Relaxed point defects in Bi3Te2S (P-3m1)

Each is one defect in a periodic cell, named by the atoms that it adds and removes. Nearby atoms may have rearranged, and its site needn't be the most stable one. Unless it was free, the lattice is the bulk crystal's, which may come from another functional.

Pb in place of one Bi atom (Bi41PbS14Te28, charge -1), relaxed in HSE06:
84
Lattice="8.6349 7.478 0 10.7936 -3.739 0 -4.3175 0 -24.0447" pbc="T T T"
S 6.466 -1.003 -22.667
S 12.761 2.418 -22.667
S 6.656 6.17 -22.67
S 2.201 -1.216 -22.596
S -0.034 2.501 -22.603
S 8.632 2.532 -22.612
S 4.314 2.566 -22.599
Pb 15.081 3.773 -21.55
Bi 0.001 -0.006 -21.411
Bi 4.325 0.091 -21.414
Bi 8.56 0.053 -21.407
Bi 10.781 3.733 -21.408
Bi 2.074 3.78 -21.412
Bi 6.488 3.807 -21.408
Te 4.322 -2.455 -19.315
Te 8.658 -2.469 -19.316
Te 2.172 1.276 -19.28
Te 6.493 1.275 -19.3
Te 10.807 1.284 -19.3
Te 4.32 5.006 -19.313
Te 8.631 5.008 -19.297
Bi 2.188 -1.224 -17.323
Bi 6.471 -1.224 -17.322
Bi -0.021 2.484 -17.32
Bi 4.293 2.54 -17.322
Bi 8.627 2.517 -17.273
Bi 12.949 2.521 -17.32
Bi 6.467 6.254 -17.314
Te 2.156 3.742 -15.554
Te 15.11 3.746 -15.552
Te -0.001 -0.007 -15.549
Te 4.323 0.005 -15.549
Te 8.632 -0.006 -15.538
Te 6.466 3.744 -15.541
Te 10.801 3.747 -15.54
Bi 8.636 -2.489 -12.859
Bi 6.479 1.249 -12.854
Bi 2.163 1.252 -12.862
Bi 10.795 1.253 -12.86
Bi 4.32 4.994 -12.855
Bi 8.638 4.994 -12.854
Bi 12.952 4.992 -12.853
Bi 2.156 -1.258 -11.171
Bi 6.473 -1.267 -11.168
Bi 10.793 -1.263 -11.175
Bi 4.314 2.476 -11.171
Bi 8.631 2.477 -11.172
Bi 12.948 2.476 -11.169
Bi 6.473 6.215 -11.166
Te 0.002 0 -8.492
Te 4.318 0.003 -8.489
Te 8.635 0.002 -8.49
Te 12.95 0.002 -8.488
Te 6.477 3.736 -8.494
Te 10.795 3.739 -8.495
Te 15.112 3.736 -8.493
Bi 8.636 -2.523 -6.74
Bi 2.159 1.217 -6.738
Bi 6.479 1.216 -6.738
Bi 10.794 1.217 -6.742
Bi 15.113 1.215 -6.741
Bi 8.635 4.957 -6.739
Bi 12.955 4.956 -6.741
Te 6.473 -1.27 -4.7
Te 10.784 -1.272 -4.714
Te 4.311 2.464 -4.702
Te 8.632 2.467 -4.702
Te 12.944 2.466 -4.703
Te 6.471 6.202 -4.711
Te 10.794 6.212 -4.71
Bi 0.018 -0.044 -2.642
Bi 4.34 -0.045 -2.627
Bi 8.66 -0.037 -2.632
Bi 12.969 -0.045 -2.638
Bi 6.496 3.698 -2.632
Bi 10.818 3.701 -2.639
Bi 15.137 3.691 -2.636
S 10.797 1.231 -1.455
S 15.098 1.197 -1.453
S 12.975 4.936 -1.453
S 8.647 -2.532 -1.438
S 2.155 1.202 -1.438
S 6.483 1.211 -1.44
S 8.634 4.959 -1.437

Pb in place of one Bi atom (Bi41PbS14Te28, atomic moments summing to 0.8 μB), relaxed in HSE06:
84
Lattice="8.6349 7.478 0 10.7936 -3.739 0 -4.3175 0 -24.0447" pbc="T T T"
S 6.465 -0.983 -22.675
S 12.755 2.427 -22.675
S 6.659 6.177 -22.675
S 2.201 -1.203 -22.604
S -0.031 2.507 -22.61
S 8.633 2.544 -22.621
S 4.314 2.576 -22.606
Pb 15.076 3.783 -21.56
Bi 0.007 -0.003 -21.419
Bi 4.328 0.115 -21.426
Bi 8.551 0.071 -21.418
Bi 10.779 3.742 -21.418
Bi 2.057 3.79 -21.427
Bi 6.492 3.822 -21.415
Te 8.661 -2.452 -19.31
Te 4.326 -2.441 -19.309
Te 2.172 1.289 -19.274
Te 6.501 1.281 -19.297
Te 10.816 1.297 -19.296
Te 4.326 5.025 -19.312
Te 8.632 5.019 -19.294
Bi 2.186 -1.206 -17.322
Bi 6.468 -1.213 -17.321
Bi -0.024 2.496 -17.317
Bi 8.626 2.535 -17.267
Bi 12.951 2.541 -17.325
Bi 4.286 2.561 -17.32
Bi 6.463 6.274 -17.32
Te 4.324 0.022 -15.552
Te 2.162 3.765 -15.554
Te 0.002 0.013 -15.548
Te 8.633 0.015 -15.541
Te 6.474 3.764 -15.54
Te 10.804 3.763 -15.541
Te 15.116 3.762 -15.548
Bi 8.63 -2.489 -12.873
Bi 6.475 1.249 -12.869
Bi 2.155 1.253 -12.88
Bi 10.788 1.255 -12.874
Bi 4.313 4.993 -12.873
Bi 8.63 4.992 -12.869
Bi 12.95 4.992 -12.871
Bi 2.158 -1.254 -11.183
Bi 6.476 -1.262 -11.178
Bi 10.793 -1.258 -11.188
Bi 4.314 2.481 -11.186
Bi 8.634 2.482 -11.18
Bi 12.949 2.48 -11.182
Bi 6.473 6.22 -11.179
Te -0.006 -0.016 -8.49
Te 4.315 -0.016 -8.488
Te 8.631 -0.015 -8.488
Te 12.945 -0.015 -8.49
Te 6.473 3.718 -8.488
Te 10.79 3.723 -8.491
Te 15.106 3.718 -8.489
Bi 8.638 -2.534 -6.737
Bi 2.161 1.206 -6.737
Bi 6.48 1.204 -6.736
Bi 10.796 1.207 -6.739
Bi 15.114 1.204 -6.741
Bi 8.638 4.947 -6.738
Bi 12.955 4.945 -6.738
Te 6.466 -1.283 -4.702
Te 10.773 -1.282 -4.716
Te 4.303 2.451 -4.705
Te 8.623 2.457 -4.703
Te 12.939 2.456 -4.705
Te 6.465 6.188 -4.716
Te 10.787 6.201 -4.716
Bi 4.343 -0.052 -2.621
Bi 12.972 -0.053 -2.632
Bi 0.019 -0.049 -2.635
Bi 8.662 -0.041 -2.623
Bi 6.497 3.692 -2.622
Bi 10.822 3.693 -2.632
Bi 15.138 3.685 -2.628
S 8.646 -2.54 -1.43
S 2.149 1.194 -1.43
S 6.478 1.204 -1.434
S 10.795 1.227 -1.449
S 15.092 1.187 -1.447
S 12.974 4.928 -1.449
S 8.629 4.953 -1.432

Pb in place of one Bi atom (Bi41PbS14Te28, charge +1), relaxed in HSE06:
84
Lattice="8.6349 7.478 0 10.7936 -3.739 0 -4.3175 0 -24.0447" pbc="T T T"
S 5.333 5.85 -22.919
S 3.276 5.862 -22.94
S 6.499 -0.946 -22.615
S 4.275 2.412 -22.577
S 8.523 2.634 -22.564
S 0.145 2.679 -22.575
S 2.135 -1.075 -22.544
Bi 4.378 0.001 -21.314
Bi 8.589 0.2 -21.348
Bi 0.228 0.39 -21.313
Bi 6.231 3.719 -21.347
Bi 2.319 3.78 -21.32
Bi 10.444 3.996 -21.264
Pb 6.479 -3.407 -21.176
Te 8.533 5.108 -19.374
Te 2.157 1.324 -19.288
Te 6.483 1.296 -19.288
Te 10.838 1.386 -19.315
Te 4.185 -2.413 -19.178
Te 8.728 -2.337 -19.193
Te 4.341 5.05 -19.2
Bi 8.669 2.588 -17.278
Bi 2.135 -1.177 -17.174
Bi 6.436 -1.165 -17.242
Bi -0.026 2.631 -17.193
Bi 12.921 2.571 -17.217
Bi 4.343 2.681 -17.136
Bi 6.436 6.416 -17.133
Te 4.29 0.037 -15.489
Te 8.596 0.097 -15.512
Te 6.53 3.821 -15.471
Te 10.763 3.777 -15.46
Te -0.026 0.124 -15.442
Te 2.177 3.831 -15.422
Te 15.077 3.811 -15.45
Bi 10.809 1.242 -12.853
Bi 8.627 5.002 -12.856
Bi 8.633 -2.463 -12.831
Bi 6.472 1.245 -12.841
Bi 2.154 1.258 -12.838
Bi 4.335 4.999 -12.847
Bi 12.948 5 -12.84
Bi 2.146 -1.259 -11.163
Bi 4.32 2.489 -11.162
Bi 8.64 2.478 -11.181
Bi 12.958 2.476 -11.167
Bi 6.475 6.235 -11.157
Bi 6.463 -1.256 -11.145
Bi 10.792 -1.253 -11.145
Te 12.966 -0.048 -8.551
Te 4.305 -0.052 -8.542
Te -0.014 -0.05 -8.534
Te 8.641 -0.044 -8.533
Te 6.496 3.684 -8.548
Te 10.804 3.693 -8.527
Te 15.117 3.698 -8.526
Bi 8.636 -2.564 -6.773
Bi 2.161 1.166 -6.797
Bi 6.481 1.169 -6.795
Bi 10.815 1.177 -6.798
Bi 15.127 1.155 -6.799
Bi 8.639 4.911 -6.783
Bi 12.969 4.912 -6.778
Te 4.276 2.405 -4.79
Te 8.627 2.38 -4.787
Te 12.997 2.387 -4.792
Te 6.468 6.173 -4.75
Te 10.788 6.179 -4.768
Te 6.475 -1.31 -4.747
Te 10.798 -1.327 -4.714
Bi 6.476 3.601 -2.758
Bi 10.85 3.611 -2.766
Bi 0.034 -0.079 -2.72
Bi 4.335 -0.097 -2.678
Bi 8.656 -0.098 -2.674
Bi 12.995 -0.088 -2.666
Bi 15.148 3.652 -2.674
S 8.651 4.772 -1.713
S 8.634 -2.593 -1.471
S 2.169 1.16 -1.468
S 6.477 1.161 -1.492
S 10.809 1.182 -1.508
S 15.154 1.184 -1.478
S 12.928 4.919 -1.482
